Relaxed surfaces of LaSe2 (P21/c)

Miller indices refer to the conventional cell with roughly a = 8.6 Å, b = 4.3 Å, c = 8.5 Å, beta = 90.2°. A slab's termination, or an adsorbate's site, needn't be the most stable one. Unless it was free, the lattice is the bulk crystal's, which may come from another functional.

A (100) slab (8 La and 16 Se atoms), relaxed in r2SCAN+rVV10:
24
Lattice="4.2624 0 0 0 8.5156 0 0 0 30.5014" pbc="T T F"
Se 3.135 1.076 7.745
Se 3.258 5.334 7.745
La 0.906 3.153 8.611
La 1.225 7.411 8.611
Se 2.866 3.255 10.938
Se 3.527 7.513 10.938
Se 0.768 0.978 10.978
Se 1.363 5.236 10.978
La 3.08 1.065 13.331
La 3.313 5.323 13.331
Se 1.03 3.17 14.096
Se 1.101 7.428 14.096
Se 3.161 1.041 16.405
Se 3.232 5.298 16.405
La 0.949 3.146 17.17
La 1.182 7.404 17.17
Se 2.899 3.233 19.523
Se 3.494 7.491 19.523
Se 0.735 0.956 19.564
Se 1.396 5.213 19.564
La 3.037 1.058 21.89
La 3.356 5.315 21.89
Se 1.004 3.135 22.756
Se 1.127 7.392 22.756

A (112) slab (16 La and 32 Se atoms), relaxed in r2SCAN+rVV10:
48
Lattice="9.5844 0 0 -3.7703 11.4443 0 0 0 25.57" pbc="T T F"
Se 1.675 3.352 7.948
Se 6.173 0.432 8.147
La 4.634 3.054 8.085
Se 4.259 6.222 8.114
Se 2.413 0.943 8.194
La 2.644 8.864 8.249
Se -0.427 9.396 8.55
Se 0.469 6.416 8.742
Se 7.315 4.002 8.876
Se 5.378 9.754 9.01
La 8.983 1.381 9.096
La 6.959 7.144 9.263
La 2.745 5.537 10.685
La 0.572 11.383 10.702
Se 4.26 2.97 11.009
Se -0.233 6.022 11.079
Se 2.367 8.724 11.081
Se 0.596 3.122 11.251
Se 1.272 0.785 11.614
Se -1.5 9.126 11.605
Se 7.202 0.829 11.748
Se 5.456 6.534 11.757
La 7.075 3.835 11.864
La 5.086 9.745 12.009
La 0.814 8.108 13.561
La 2.595 2.575 13.706
Se 2.468 5.58 13.822
Se 0.444 11.32 13.813
Se -1.186 5.625 13.956
Se -2.185 8.727 13.965
Se -0.51 3.287 14.319
Se 0.319 0.387 14.491
Se 3.533 9.129 14.489
Se 5.41 3.44 14.561
La 6.926 0.872 14.885
La 5.328 6.471 14.868
La -1.059 10.71 16.307
La 0.688 5.029 16.474
Se 0.522 8.1 16.56
Se 2.355 2.408 16.694
Se 5.431 11.438 16.828
Se 6.327 8.458 17.02
La 3.256 8.99 17.321
Se 7.257 5.466 17.376
Se 3.498 5.977 17.423
Se 5.411 0.187 17.456
La 5.036 3.356 17.485
Se 7.995 3.057 17.622

A (10-2) slab (12 La and 24 Se atoms), relaxed in r2SCAN+rVV10:
36
Lattice="4.2624 0 0 0 19.144 0 0 0 26.208" pbc="T T F"
Se 3.112 6.291 7.921
Se 3.281 15.863 7.921
Se 2.591 2.221 8.149
Se 3.803 11.793 8.149
La 0.962 4.694 9.221
La 1.169 14.266 9.221
La 3.068 8.855 9.365
La 3.325 18.427 9.365
Se 1.315 1.456 10.036
Se 0.816 11.028 10.036
Se 0.997 7.312 10.842
Se 1.134 16.884 10.842
Se 3.223 4.296 11.569
Se 3.171 13.868 11.569
Se 3.519 0.531 12.229
Se 2.875 10.103 12.229
La 1.169 2.738 13.093
La 3.3 6.989 13.115
La 0.962 12.31 13.093
La 3.094 16.561 13.115
Se 1.388 9.196 13.979
Se 0.744 18.768 13.979
Se 1.092 5.431 14.639
Se 1.04 15.003 14.639
Se 3.128 2.415 15.366
Se 3.265 11.987 15.366
Se 3.446 8.271 16.172
Se 2.947 17.843 16.172
La 0.937 0.871 16.843
La 1.194 10.443 16.843
La 3.093 5.032 16.987
La 3.301 14.604 16.987
Se 0.46 7.506 18.059
Se 1.671 17.078 18.059
Se 0.981 3.436 18.287
Se 1.15 13.008 18.287
